Relaxed structures: Pmc21 AlGaN2(100) [wurtzite (11-20)] on Pca21 HfO2(210)

2 cells of AlGaN2(100) on 1 of HfO2(210), with [001] along [001]; the film is strained by +4.0% and −1.0% in the plane and −0.9% along its normal. The learned potential PET-MAD placed the film on the substrate, for up to three pairs of terminations. DFT then relaxed up to 6 Å on each side of the interface, with the rest of the substrate held and the rest of the film rigid, and the same atoms of each slab alone.

The interface (24 Al, 24 Ga, 32 Hf, 48 N and 64 O atoms), relaxed in r2SCAN+rVV10:
192
Lattice="5.0371 0 0 0 11.3077 0 0 0 50.4" pbc="T T F"
O 1.145 0.818 7.03
O 0.89 6.325 7.031
Hf 0.137 10.591 7.701
O 1.354 8.991 7.814
Hf 2.059 5.002 7.857
O 0.923 3.382 7.998
O 3.919 8.879 7.971
O 3.427 3.358 8.077
O 3.421 0.025 8.388
Hf 2.258 1.742 8.421
Hf 0.121 7.396 8.54
O 3.447 6.15 8.745
Hf 2.619 9.496 9.407
O 0.901 10.839 9.509
O 0.978 5.498 9.55
Hf 4.829 3.634 9.694
O 1.148 2.039 10.121
O 1.318 8.009 10.244
O 3.681 1.97 10.32
O 3.848 7.971 10.431
O 3.191 4.414 10.738
Hf 2.591 6.344 10.768
O 3.268 10.613 11.044
Hf 4.982 0.486 11.091
Hf 2.443 2.752 11.826
O 0.644 3.852 11.758
Hf 0.015 8.207 12.111
O 0.719 10.094 12.119
O 1.261 6.49 12.426
O 1.261 1.196 12.614
O 3.779 6.416 12.567
O 3.779 1.123 12.755
O 3.213 8.821 13.035
Hf 2.522 10.729 13.059
O 3.213 3.809 13.369
Hf 0.003 4.918 13.362
Hf 2.522 7.142 14.136
O 0.694 8.252 14.129
Hf 0.003 1.331 14.438
O 0.694 3.239 14.463
O 1.261 10.938 14.742
O 1.261 5.644 14.93
O 3.779 10.864 14.884
O 3.779 5.571 15.071
O 3.213 1.961 15.351
Hf 2.522 3.869 15.376
O 3.213 8.257 15.685
Hf 0.003 9.366 15.678
O 0.694 1.392 16.445
Hf 2.522 0.283 16.452
Hf 0.003 5.779 16.754
O 0.694 7.687 16.779
O 1.261 4.078 17.058
O 3.779 4.004 17.2
O 1.261 10.092 17.246
O 3.779 10.018 17.387
O 3.213 6.409 17.667
Hf 2.522 8.317 17.692
O 3.213 1.397 18.001
Hf 0.003 2.506 17.994
Hf 2.522 4.73 18.768
O 0.694 5.839 18.761
O 0.694 0.827 19.095
Hf 0.003 10.227 19.07
O 1.261 8.525 19.375
O 3.779 8.452 19.516
O 1.261 3.232 19.562
O 3.776 3.207 19.665
Hf 2.538 1.453 19.981
O 3.188 10.84 19.955
O 3.228 5.873 20.344
Hf 0.021 6.982 20.357
Hf 2.529 9.182 21.086
O 0.682 10.265 21.074
Hf 5.026 3.373 21.345
O 0.689 5.281 21.433
O 3.814 1.593 21.667
O 1.275 1.656 21.707
O 1.288 7.648 22.008
O 3.818 7.727 22.029
O 3.157 3.959 22.255
Hf 2.563 5.956 22.29
Hf 0.035 0.128 22.64
O 3.264 10.298 22.605
Hf 2.519 2.311 23.309
O 0.599 3.427 23.387
O 0.819 9.75 23.748
O 3.875 5.992 23.782
Hf 0.044 7.814 23.88
O 3.77 0.871 24.038
O 1.223 0.84 24.312
O 1.154 6.074 24.547
Hf 2.609 10.548 24.522
Hf 4.794 4.492 24.797
O 3.445 8.726 24.853
O 3.065 3.379 24.985
N 0.638 8.117 26.204
Al 1.035 1.007 26.251
N 0.348 2.73 26.294
Al 1.487 6.468 26.324
N 2.859 0.636 26.383
Al 3.551 2.404 26.436
N 3.284 6.301 26.423
Al 3.833 8.039 26.482
Ga 1.156 9.191 27.732
N 0.517 11.117 27.716
N 0.677 5.411 27.775
N 3.07 3.437 27.931
Ga 1.136 3.527 27.875
Ga 3.733 5.324 27.925
N 3.119 9.12 27.858
Ga 3.615 11.009 27.863
N 0.541 8.166 29.343
Al 1.122 0.675 29.364
N 3.015 0.703 29.428
N 0.504 2.482 29.415
Al 1.182 6.345 29.38
Al 3.679 8.183 29.422
Al 3.65 2.507 29.451
N 3.072 6.371 29.451
N 0.595 5.39 30.935
Ga 1.145 9.138 30.937
N 0.579 11.036 30.932
Ga 1.147 3.486 30.962
N 3.102 3.469 30.983
Ga 3.674 5.359 30.98
N 3.105 9.119 30.964
Ga 3.657 11.01 30.964
Al 1.146 0.663 32.513
N 3.038 0.71 32.512
N 0.522 2.479 32.513
Al 3.666 2.526 32.512
Al 1.146 6.317 32.513
N 3.038 6.364 32.512
N 0.522 8.133 32.513
Al 3.666 8.18 32.512
Ga 1.148 3.481 34.07
N 3.11 3.467 34.069
N 0.591 5.376 34.07
Ga 3.667 5.362 34.068
Ga 1.148 9.135 34.07
N 3.11 9.121 34.069
N 0.591 11.03 34.07
Ga 3.667 11.016 34.068
Al 1.146 0.663 35.626
N 3.038 0.71 35.625
N 0.522 2.479 35.626
Al 3.666 2.526 35.626
Al 1.146 6.317 35.626
N 3.038 6.364 35.625
N 0.522 8.133 35.626
Al 3.666 8.18 35.626
Ga 1.148 3.481 37.183
N 3.11 3.467 37.183
N 0.591 5.376 37.183
Ga 3.667 5.362 37.182
Ga 1.148 9.135 37.183
N 3.11 9.121 37.183
N 0.591 11.03 37.183
Ga 3.667 11.016 37.182
Al 1.15 0.664 38.734
N 3.045 0.715 38.736
N 0.527 2.474 38.736
Al 3.67 2.525 38.734
Al 1.15 6.318 38.734
N 3.045 6.369 38.736
N 0.527 8.128 38.736
Al 3.67 8.179 38.734
Ga 1.148 3.484 40.269
N 3.112 3.452 40.292
N 0.593 5.388 40.291
Ga 3.667 5.357 40.267
Ga 1.148 9.138 40.269
N 3.112 9.106 40.292
N 0.593 11.041 40.291
Ga 3.667 11.011 40.267
Al 1.143 0.681 41.887
N 3.034 0.71 41.863
N 0.517 2.474 41.862
Al 3.664 2.504 41.888
Al 1.143 6.335 41.887
N 3.034 6.364 41.863
N 0.517 8.128 41.862
Al 3.664 8.157 41.888
Ga 1.251 3.668 43.175
Ga 3.771 5.17 43.174
Ga 1.251 9.322 43.175
Ga 3.771 10.824 43.174
N 3.063 3.47 43.354
N 0.545 5.371 43.357
N 3.063 9.124 43.354
N 0.545 11.025 43.357

The strained slab of Pmc21 AlGaN2(100) [wurtzite (11-20)] alone (24 Al, 24 Ga and 48 N atoms), relaxed in r2SCAN+rVV10:
96
Lattice="5.0371 0 0 0 11.3077 0 0 0 30.24" pbc="T T F"
N 2.992 0.732 6.592
N 0.473 2.491 6.592
N 2.992 6.386 6.592
N 0.473 8.145 6.592
Al 1.228 0.871 6.798
Al 3.747 2.352 6.798
Al 1.228 6.525 6.798
Al 3.747 8.006 6.798
Ga 1.124 3.513 8.074
N 3.082 3.484 8.125
N 0.563 5.394 8.125
Ga 3.642 5.364 8.074
N 3.082 9.137 8.125
Ga 1.124 9.167 8.074
N 0.563 11.047 8.125
Ga 3.642 11.018 8.074
Al 1.133 0.684 9.706
N 3.029 0.724 9.683
N 0.512 2.5 9.684
Al 3.652 2.54 9.706
Al 1.132 6.337 9.706
N 3.029 6.378 9.683
N 0.512 8.154 9.684
Al 3.652 8.193 9.706
Ga 1.132 3.498 11.237
N 3.091 3.485 11.245
N 0.571 5.393 11.246
Ga 3.649 5.38 11.236
N 3.091 9.139 11.245
Ga 1.132 9.151 11.237
N 0.572 11.046 11.246
Ga 3.65 11.034 11.236
Al 1.135 0.68 12.797
N 3.027 0.727 12.796
N 0.51 2.497 12.797
Al 3.655 2.543 12.797
Al 1.135 6.334 12.797
N 3.027 6.381 12.796
N 0.51 8.15 12.797
Al 3.655 8.197 12.797
Ga 1.137 3.498 14.354
N 3.098 3.484 14.354
N 0.58 5.393 14.354
Ga 3.655 5.379 14.353
N 3.098 9.138 14.354
Ga 1.137 9.152 14.354
N 0.58 11.047 14.354
Ga 3.655 11.033 14.353
Al 1.135 0.68 15.911
N 3.027 0.727 15.91
N 0.51 2.497 15.911
Al 3.655 2.543 15.91
Al 1.135 6.334 15.911
N 3.027 6.381 15.91
N 0.51 8.15 15.911
Al 3.655 8.197 15.91
Ga 1.137 3.498 17.468
N 3.098 3.484 17.467
N 0.58 5.393 17.468
Ga 3.655 5.379 17.467
N 3.098 9.138 17.467
Ga 1.137 9.152 17.468
N 0.58 11.047 17.468
Ga 3.655 11.033 17.467
Al 1.139 0.681 19.019
N 3.034 0.732 19.02
N 0.516 2.491 19.021
Al 3.659 2.542 19.018
Al 1.139 6.335 19.019
N 3.034 6.386 19.02
N 0.516 8.145 19.021
Al 3.659 8.196 19.018
Ga 1.137 3.501 20.554
N 3.101 3.469 20.577
N 0.582 5.405 20.576
Ga 3.655 5.374 20.552
N 3.101 9.123 20.577
Ga 1.137 9.155 20.554
Ga 3.655 11.028 20.552
N 0.582 11.059 20.576
N 3.022 0.727 22.147
N 0.506 2.491 22.147
N 3.022 6.381 22.147
N 0.506 8.145 22.147
Al 1.132 0.698 22.172
Al 3.652 2.521 22.173
Al 1.132 6.352 22.172
Al 3.652 8.174 22.173
Ga 1.24 3.685 23.459
Ga 3.76 5.187 23.459
Ga 1.24 9.339 23.459
Ga 3.76 10.841 23.459
N 3.052 3.487 23.638
N 0.533 5.388 23.641
N 3.052 9.141 23.638
N 0.533 11.042 23.641

The interface (24 Al, 24 Ga, 32 Hf, 48 N and 64 O atoms), relaxed in r2SCAN+rVV10:
192
Lattice="5.0371 0 0 0 11.3077 0 0 0 50.4" pbc="T T F"
O 1.145 0.818 6.871
O 0.89 6.325 6.872
Hf 0.137 10.591 7.541
Hf 2.059 5.002 7.698
O 1.354 8.991 7.655
O 0.923 3.382 7.838
O 3.919 8.879 7.811
O 3.427 3.358 7.917
O 3.421 0.025 8.228
Hf 2.258 1.742 8.261
Hf 0.121 7.396 8.381
O 3.447 6.15 8.585
Hf 2.619 9.496 9.247
O 0.901 10.839 9.35
O 0.978 5.498 9.391
Hf 4.829 3.634 9.534
O 1.148 2.039 9.961
O 1.318 8.009 10.085
O 3.681 1.97 10.16
O 3.848 7.971 10.272
O 3.191 4.414 10.579
Hf 2.591 6.344 10.609
Hf 4.982 0.486 10.932
O 3.268 10.613 10.884
O 0.644 3.852 11.598
Hf 2.443 2.752 11.667
Hf 0.015 8.207 11.951
O 0.719 10.094 11.959
O 1.261 6.49 12.267
O 3.779 6.416 12.408
O 1.261 1.196 12.454
O 3.779 1.123 12.596
O 3.213 8.821 12.875
Hf 2.522 10.729 12.9
O 3.213 3.809 13.209
Hf 0.003 4.918 13.202
Hf 2.522 7.142 13.976
O 0.694 8.252 13.969
Hf 0.003 1.331 14.279
O 0.694 3.239 14.303
O 1.261 10.938 14.583
O 3.779 10.864 14.724
O 1.261 5.644 14.77
O 3.779 5.571 14.912
O 3.213 1.961 15.191
Hf 2.522 3.869 15.216
O 3.213 8.257 15.525
Hf 0.003 9.366 15.518
Hf 2.522 0.283 16.292
O 0.694 1.392 16.285
Hf 0.003 5.779 16.595
O 0.694 7.687 16.619
O 1.261 4.078 16.899
O 3.779 4.004 17.04
O 1.261 10.092 17.087
O 3.779 10.018 17.228
O 3.213 6.409 17.507
Hf 2.522 8.317 17.532
O 3.213 1.397 17.841
Hf 0.003 2.506 17.834
Hf 2.522 4.73 18.608
O 0.694 5.839 18.602
O 0.694 0.827 18.935
Hf 0.003 10.227 18.911
O 1.261 8.525 19.215
O 1.261 3.232 19.403
O 3.779 8.452 19.356
O 3.773 3.189 19.566
Hf 2.54 1.46 19.84
O 3.235 10.855 19.855
Hf 4.995 6.93 20.145
O 3.159 5.811 20.207
Hf 2.525 9.18 20.919
O 0.756 10.303 20.926
O 0.644 5.247 21.225
Hf 0.023 3.331 21.252
O 1.297 1.688 21.532
O 3.803 1.613 21.606
O 1.213 7.695 21.697
O 3.75 7.617 21.823
Hf 2.355 5.994 22.2
Hf 0.091 0.102 22.525
O 3.37 4.101 22.47
O 3.445 10.071 22.546
Hf 2.533 2.234 23.261
O 0.724 3.433 23.28
Hf 4.906 7.866 23.543
O 0.922 9.63 23.701
O 0.88 6.134 23.868
O 3.429 6.292 23.86
O 1.394 0.711 23.976
O 3.861 0.774 23.958
Hf 4.427 4.66 24.32
Hf 2.72 10.474 24.441
O 3.609 8.679 24.939
O 3.234 3.141 24.974
N 3.463 0.09 26.424
N 3.815 5.711 26.429
Ga 3.074 7.58 26.39
Ga 2.902 2.013 26.487
N 1.19 7.726 26.467
Ga 0.287 0.37 26.619
N 1.027 2.041 26.551
Ga 0.582 6.038 26.776
Al 0.523 8.658 27.939
N 1.09 10.466 27.934
Al 0.51 2.986 28.009
N 3.661 3.004 28.002
N 1.228 4.776 28.024
Al 3.118 4.808 27.952
N 3.671 8.663 27.957
Al 2.989 10.454 27.97
N 3.575 0.108 29.531
N 3.628 5.769 29.538
N 1.088 7.708 29.541
Ga 3.052 7.675 29.518
Ga 0.5 0.151 29.556
N 1.067 2.04 29.584
Ga 3.02 2.015 29.552
Ga 0.547 5.812 29.595
Al 0.514 2.974 31.115
N 3.662 3.026 31.105
N 1.156 4.783 31.113
Al 3.05 4.836 31.094
Al 0.518 8.629 31.095
N 3.661 8.677 31.095
N 1.139 10.44 31.091
Al 3.035 10.486 31.096
Ga 0.521 0.139 32.655
N 3.596 0.124 32.654
N 1.078 2.034 32.655
Ga 3.039 2.02 32.654
Ga 0.521 5.793 32.655
N 3.596 5.778 32.654
N 1.078 7.688 32.655
Ga 3.039 7.673 32.654
Al 0.523 2.975 34.212
N 3.668 3.021 34.211
N 1.147 4.791 34.212
Al 3.04 4.838 34.211
Al 0.523 8.629 34.212
N 3.668 8.675 34.211
N 1.147 10.445 34.212
Al 3.04 10.491 34.211
Ga 0.521 0.139 35.769
N 3.596 0.124 35.768
N 1.078 2.034 35.769
Ga 3.039 2.02 35.767
Ga 0.521 5.793 35.769
N 3.596 5.778 35.768
N 1.078 7.688 35.769
Ga 3.039 7.673 35.767
Al 0.523 2.975 37.325
N 3.668 3.021 37.325
N 1.147 4.791 37.326
Al 3.04 4.838 37.325
Al 0.523 8.629 37.325
N 3.668 8.675 37.325
N 1.147 10.445 37.326
Al 3.04 10.491 37.325
Ga 0.527 0.139 38.881
N 3.603 0.122 38.877
N 1.085 2.034 38.877
Ga 3.046 2.018 38.88
Ga 0.527 5.793 38.881
N 3.603 5.776 38.877
N 1.085 7.687 38.877
Ga 3.046 7.672 38.88
Al 0.525 2.977 40.412
N 3.663 3.016 40.438
N 1.144 4.794 40.438
Al 3.042 4.832 40.412
Al 0.525 8.631 40.412
N 3.663 8.669 40.438
N 1.144 10.448 40.438
Al 3.042 10.486 40.412
N 3.615 0.126 41.995
Ga 0.535 0.152 42.046
N 1.097 2.031 41.996
Ga 3.054 2.003 42.047
Ga 0.535 5.806 42.046
N 3.615 5.78 41.995
N 1.097 7.684 41.996
Ga 3.054 7.657 42.047
Al 0.434 3.165 43.314
Al 2.951 4.643 43.311
Al 0.434 8.819 43.314
Al 2.951 10.297 43.311
N 3.71 3.028 43.523
N 1.191 4.782 43.522
N 3.71 8.681 43.523
N 1.191 10.436 43.522

The strained slab of Pmc21 AlGaN2(100) [wurtzite (11-20)] alone (24 Al, 24 Ga and 48 N atoms), relaxed in r2SCAN+rVV10:
96
Lattice="5.0371 0 0 0 11.3077 0 0 0 30.24" pbc="T T F"
N 3.641 0.133 6.6
N 1.123 2.015 6.6
N 3.641 5.786 6.6
N 1.123 7.669 6.6
Ga 0.419 0.31 6.766
Ga 2.937 1.837 6.766
Ga 0.419 5.964 6.766
Ga 2.937 7.491 6.766
Al 0.524 2.983 8.063
N 3.673 3.026 8.093
N 1.155 4.776 8.093
Al 3.042 4.818 8.063
Al 0.524 8.637 8.063
N 3.673 8.679 8.093
N 1.155 10.43 8.093
Al 3.042 10.472 8.063
Ga 0.517 0.138 9.678
N 3.593 0.108 9.667
N 1.075 2.04 9.667
Ga 3.035 2.01 9.678
Ga 0.517 5.792 9.678
N 3.594 5.762 9.667
N 1.075 7.694 9.667
Ga 3.035 7.664 9.678
Al 0.517 2.97 11.216
N 3.661 3.023 11.219
N 1.142 4.779 11.22
Al 3.036 4.833 11.216
Al 0.517 8.624 11.216
N 3.661 8.677 11.219
N 1.142 10.433 11.22
Al 3.036 10.486 11.216
Ga 0.519 0.134 12.773
N 3.595 0.12 12.772
N 1.076 2.029 12.772
Ga 3.038 2.015 12.771
Ga 0.519 5.788 12.773
N 3.595 5.774 12.772
N 1.076 7.683 12.772
Ga 3.038 7.669 12.771
Al 0.521 2.97 14.329
N 3.666 3.017 14.328
N 1.146 4.786 14.329
Al 3.038 4.833 14.329
Al 0.521 8.624 14.329
N 3.666 8.671 14.328
N 1.146 10.44 14.329
Al 3.038 10.487 14.329
Ga 0.519 0.134 15.886
N 3.595 0.12 15.885
N 1.076 2.029 15.886
Ga 3.038 2.015 15.885
Ga 0.519 5.788 15.886
N 3.595 5.774 15.885
N 1.076 7.683 15.886
Ga 3.038 7.669 15.885
Al 0.521 2.97 17.443
N 3.666 3.017 17.442
N 1.146 4.786 17.443
Al 3.038 4.833 17.442
Al 0.521 8.624 17.443
N 3.666 8.671 17.442
N 1.146 10.44 17.443
Al 3.038 10.487 17.442
Ga 0.525 0.134 18.998
N 3.601 0.118 18.995
N 1.083 2.029 18.994
Ga 3.044 2.014 18.997
Ga 0.525 5.788 18.998
N 3.601 5.772 18.995
N 1.083 7.683 18.994
Ga 3.044 7.667 18.997
Al 0.523 2.972 20.53
Al 3.04 4.828 20.529
Al 0.523 8.626 20.53
Al 3.04 10.482 20.529
N 3.661 3.011 20.555
N 1.142 4.79 20.555
N 3.661 8.665 20.555
N 1.142 10.444 20.555
N 3.614 0.121 22.113
N 1.096 2.026 22.114
N 3.614 5.775 22.113
N 1.096 7.68 22.114
Ga 0.533 0.148 22.164
Ga 3.052 1.999 22.165
Ga 0.533 5.801 22.164
Ga 3.052 7.653 22.165
Al 0.432 3.161 23.431
Al 2.949 4.639 23.429
Al 0.432 8.815 23.431
Al 2.949 10.293 23.429
N 3.708 3.023 23.64
N 1.189 4.777 23.64
N 3.708 8.677 23.64
N 1.189 10.431 23.64
